Relaxed structures: Ni(111) on Sr-ended SrHfO3(010) (orthorhombic perovskite structure)

The metal film is strained to fit the substrate, and the learned potential PET-MAD placed it. DFT then relaxed the substrate's upper half and the film's two nearest planes, with the rest of the film rigid.

The substrate's slab alone (12 Hf, 36 O and 12 Sr atoms), relaxed in r2SCAN+rVV10:
60
Lattice="5.7537 5.781 0 -11.5074 5.781 0 0 0 25.845" pbc="T T F"
O -4.426 4.439 5.5
O 1.328 4.439 5.5
O -9.958 7.33 5.503
O -4.205 7.33 5.503
O 1.549 7.33 5.503
O -4.426 10.22 5.5
Hf -5.697 2.867 5.801
Hf 0.056 2.867 5.801
Hf -8.687 5.758 5.801
Hf -2.933 5.758 5.801
Hf 2.821 5.758 5.801
Hf -5.697 8.648 5.801
O -1.362 1.367 6.042
O -7.269 4.258 6.043
O -1.515 4.258 6.043
O 4.238 4.258 6.043
O -7.115 7.149 6.042
O -1.362 7.149 6.042
Sr -2.845 2.738 7.725
O -5.348 2.977 7.725
O 0.405 2.977 7.725
Sr -5.786 5.629 7.725
Sr -0.032 5.629 7.725
O -9.036 5.868 7.725
O -3.282 5.868 7.725
O 2.471 5.868 7.725
Sr -8.598 8.519 7.725
Sr -2.845 8.519 7.725
O -5.348 8.758 7.725
Sr -5.786 11.41 7.725
O -1.185 1.202 9.551
O -7.442 4.093 9.552
O -1.688 4.093 9.552
O 4.065 4.093 9.552
O -6.939 6.984 9.551
O -1.185 6.984 9.551
Hf -5.736 2.92 9.819
Hf 0.018 2.92 9.819
Hf -8.646 5.809 9.819
Hf -2.892 5.809 9.819
Hf 2.861 5.81 9.819
Hf -5.736 8.701 9.819
O 1.714 1.733 10.037
O -4.587 4.623 10.038
O 1.167 4.623 10.038
O -4.04 7.514 10.037
O 1.714 7.514 10.037
O -4.587 10.404 10.038
Sr -0.117 0.222 11.659
Sr -2.758 3.112 11.659
Sr 2.996 3.112 11.659
Sr -5.87 6.003 11.659
Sr -0.117 6.003 11.659
Sr -2.758 8.893 11.659
O -0.337 2.755 11.81
O -8.288 5.645 11.81
O -2.534 5.645 11.81
O 3.22 5.645 11.81
O -6.091 8.536 11.81
O -0.337 8.536 11.81

The strained film alone (80 Ni atoms), relaxed in r2SCAN+rVV10:
80
Lattice="5.7537 5.781 0 -11.5074 5.781 0 0 0 25.845" pbc="T T F"
Ni 0.616 1.126 14.012
Ni -3.412 2.283 14.012
Ni -1.11 2.861 14.012
Ni 1.191 3.439 14.012
Ni -5.138 4.017 14.012
Ni 3.493 4.017 14.012
Ni -2.837 4.595 14.012
Ni -9.166 5.173 14.012
Ni -0.535 5.173 14.012
Ni -6.864 5.751 14.012
Ni 1.766 5.751 14.012
Ni -4.563 6.33 14.012
Ni 4.068 6.329 14.012
Ni -2.261 6.908 14.012
Ni -8.59 7.486 14.012
Ni 0.04 7.486 14.012
Ni -6.289 8.064 14.012
Ni -3.987 8.642 14.012
Ni -1.686 9.22 14.012
Ni -5.713 10.376 14.012
Ni -0.705 1.533 16.021
Ni 1.596 2.112 16.021
Ni -4.733 2.69 16.021
Ni -2.431 3.268 16.021
Ni -0.13 3.846 16.021
Ni -6.459 4.424 16.021
Ni 2.172 4.424 16.021
Ni -4.157 5.002 16.021
Ni 4.473 5.002 16.021
Ni -10.486 5.58 16.021
Ni -1.856 5.58 16.021
Ni -8.185 6.158 16.021
Ni 0.446 6.158 16.021
Ni -5.883 6.736 16.021
Ni 2.747 6.736 16.021
Ni -3.582 7.314 16.021
Ni -1.28 7.893 16.021
Ni -7.61 8.471 16.021
Ni -5.308 9.049 16.021
Ni -3.007 9.627 16.021
Ni -0.301 0.209 18.042
Ni -2.027 1.943 18.042
Ni 0.274 2.521 18.042
Ni -6.055 3.099 18.042
Ni 2.576 3.099 18.042
Ni -3.753 3.678 18.042
Ni -1.452 4.256 18.042
Ni -7.781 4.834 18.042
Ni 0.85 4.834 18.042
Ni -5.48 5.412 18.042
Ni 3.151 5.412 18.042
Ni -3.178 5.99 18.042
Ni -9.507 6.568 18.042
Ni -0.877 6.568 18.042
Ni -7.206 7.146 18.042
Ni 1.425 7.146 18.042
Ni -4.904 7.724 18.042
Ni -2.603 8.302 18.042
Ni -6.63 9.459 18.042
Ni -4.329 10.037 18.042
Ni 0.658 1.172 20.043
Ni -3.37 2.329 20.043
Ni -1.068 2.907 20.043
Ni 1.233 3.485 20.043
Ni -5.096 4.063 20.043
Ni 3.535 4.063 20.043
Ni -2.795 4.641 20.043
Ni -9.124 5.219 20.043
Ni -0.493 5.219 20.043
Ni -6.822 5.797 20.043
Ni 1.808 5.797 20.043
Ni -4.521 6.375 20.043
Ni 4.11 6.375 20.043
Ni -2.219 6.953 20.043
Ni -8.548 7.532 20.043
Ni 0.082 7.532 20.043
Ni -6.247 8.11 20.043
Ni -3.945 8.688 20.043
Ni -1.644 9.266 20.043
Ni -5.671 10.422 20.043
